Relaxed point defects in Ga2O3 (R-3c)

Each is one defect in a periodic cell, named by the atoms that it adds and removes. Nearby atoms may have rearranged, and its site needn't be the most stable one. Unless it was free, the lattice is the bulk crystal's, which may come from another functional.

Ga in place of one O atom (Ga33O47, charge +4, atomic moments summing to 0.7 μB), loosely relaxed in r2SCAN:
80
Lattice="-4.9846 -8.6336 0 -9.9692 0 0 -4.9846 -2.8779 -8.9609" pbc="T T T"
Ga -7.505 -4.295 -8.658
Ga -14.94 -8.6 -8.645
Ga -9.988 -8.618 -8.635
O -16.706 -8.73 -7.869
O -8.951 -10.094 -7.781
O -13.966 -10.014 -7.825
O -11.696 -8.772 -7.813
O -14.202 -6.992 -7.808
O -9.246 -7.025 -7.824
O -6.464 -5.697 -7.817
O -11.638 -5.632 -7.796
O -9.253 -4.448 -7.806
O -14.05 -4.297 -7.766
O -11.701 -2.857 -7.799
O -6.799 -2.724 -7.837
Ga -5.118 -2.818 -7.081
Ga -12.465 -7.241 -7.028
Ga -7.481 -7.139 -7.014
Ga -9.883 -2.822 -7.038
Ga -12.454 -4.249 -6.644
Ga -17.392 -9.905 -6.496
Ga -12.469 -10.04 -6.403
Ga -15.015 -5.775 -6.379
Ga -9.912 -5.787 -6.387
O -15.744 -10.231 -5.623
O -10.672 -10.234 -5.602
O -13.229 -8.461 -5.592
O -8.242 -8.472 -5.613
O -15.959 -7.204 -5.598
O -10.982 -7.172 -5.608
O -8.201 -5.874 -5.597
O -13.234 -5.74 -5.57
O -5.66 -4.123 -5.597
O -8.486 -2.866 -5.596
O -10.825 -4.268 -5.55
Ga -14.981 -8.621 -4.774
Ga -9.956 -8.622 -4.795
Ga -7.488 -4.311 -4.779
Ga -12.451 -4.383 -4.283
Ga -12.46 -7.237 -4.159
Ga -7.48 -7.179 -4.153
Ga -9.971 -2.864 -4.164
Ga -5.086 -2.867 -4.089
O -11.446 -8.657 -3.407
O -6.503 -8.623 -3.355
O -14.207 -7.281 -3.375
O -9.225 -7.332 -3.361
O -6.727 -5.596 -3.359
O -9.031 -4.332 -3.382
O -6.796 -3.019 -3.384
O -9.255 -1.271 -3.405
O -4.183 -1.348 -3.435
O -11.67 -2.999 -3.26
O -11.747 -5.716 -3.2
O -4.059 -4.247 -3.249
Ga -7.517 -1.417 -2.723
Ga -9.951 -5.771 -2.504
Ga -5.022 -5.761 -2.496
Ga -2.497 -1.408 -2.513
Ga -14.99 -8.607 -1.961
Ga -9.964 -8.616 -1.962
Ga -7.5 -4.323 -1.949
Ga -12.472 -4.303 -1.685
O -13.203 -8.703 -1.22
O -8.317 -2.734 -1.207
O -5.94 -1.478 -1.22
O -8.249 -8.765 -1.122
O -10.725 -7.097 -1.07
O -5.743 -7.053 -1.088
O -13.5 -5.737 -1.054
O -8.475 -5.738 -1.105
O -10.719 -4.464 -1.067
O -5.787 -4.41 -1.071
O -3.243 -2.71 -1.061
O -10.929 -1.406 -1.07
Ga -12.472 -7.162 -0.347
Ga -7.497 -7.182 -0.314
Ga -10.001 -2.884 -0.303
Ga -4.981 -2.862 -0.29
Ga -7.486 -1.432 -0.115

Ga in place of one O atom (Ga33O47, charge -2, atomic moments summing to 0.8 μB), loosely relaxed in r2SCAN:
80
Lattice="-4.9846 -8.6336 0 -9.9692 0 0 -4.9846 -2.8779 -8.9609" pbc="T T T"
Ga -14.948 -8.646 -8.705
Ga -9.982 -8.594 -8.709
Ga -12.466 -4.324 -8.653
Ga -7.462 -4.307 -8.708
O -9.049 -10.025 -8.023
O -11.588 -2.775 -8.003
O -13.971 -10.083 -7.879
O -11.727 -8.748 -7.907
O -14.207 -7.099 -7.875
O -9.198 -7.038 -7.884
O -6.497 -5.76 -7.904
O -14.213 -4.509 -7.889
O -9.185 -4.453 -7.897
O -6.742 -2.733 -7.881
O -16.668 -8.706 -7.843
O -11.48 -5.754 -7.827
Ga -12.473 -7.227 -7.047
Ga -7.468 -7.114 -7.031
Ga -9.95 -2.916 -7.036
Ga -5.041 -2.772 -7.047
Ga -12.519 -10.071 -6.453
Ga -9.923 -5.82 -6.483
Ga -17.251 -9.817 -6.412
Ga -14.955 -5.732 -6.445
O -15.493 -10.165 -5.634
O -10.858 -10.084 -5.646
O -13.216 -8.536 -5.606
O -8.26 -8.329 -5.62
O -15.92 -7.197 -5.616
O -10.938 -7.207 -5.621
O -13.245 -6.092 -5.628
O -8.221 -5.876 -5.634
O -10.489 -4.257 -5.609
O -5.879 -4.307 -5.626
O -8.426 -2.884 -5.614
Ga -13.271 -2.866 -5.537
Ga -12.233 -4.633 -4.895
Ga -9.968 -8.674 -4.794
Ga -14.922 -8.597 -4.763
Ga -7.531 -4.334 -4.789
Ga -12.461 -7.3 -4.203
Ga -7.493 -7.182 -4.199
Ga -9.959 -2.852 -4.195
Ga -5.035 -3.008 -4.112
O -6.496 -8.642 -3.404
O -14.187 -7.366 -3.353
O -9.224 -7.291 -3.369
O -11.693 -5.693 -3.401
O -8.987 -4.316 -3.36
O -11.488 -8.649 -3.338
O -6.746 -5.65 -3.337
O -6.748 -3.031 -3.345
O -9.189 -1.313 -3.339
O -4.253 -1.227 -3.31
O -4.085 -4.395 -3.172
O -11.584 -2.972 -3.217
Ga -2.499 -1.434 -2.568
Ga -9.968 -5.754 -2.54
Ga -5.012 -5.826 -2.512
Ga -7.468 -1.457 -2.518
Ga -12.494 -4.305 -2.003
Ga -7.482 -4.335 -1.954
Ga -14.947 -8.667 -1.95
Ga -9.968 -8.624 -1.944
O -5.772 -7.085 -1.19
O -5.966 -1.468 -1.157
O -13.218 -8.798 -1.132
O -8.223 -8.746 -1.134
O -10.741 -7.057 -1.142
O -13.401 -5.765 -1.129
O -8.467 -5.765 -1.138
O -10.737 -4.475 -1.141
O -5.781 -4.447 -1.071
O -8.227 -2.777 -1.13
O -3.249 -2.731 -1.14
O -10.945 -1.417 -1.1
Ga -12.493 -7.221 -0.292
Ga -7.477 -7.192 -0.315
Ga -9.968 -2.898 -0.325
Ga -4.977 -2.864 -0.329
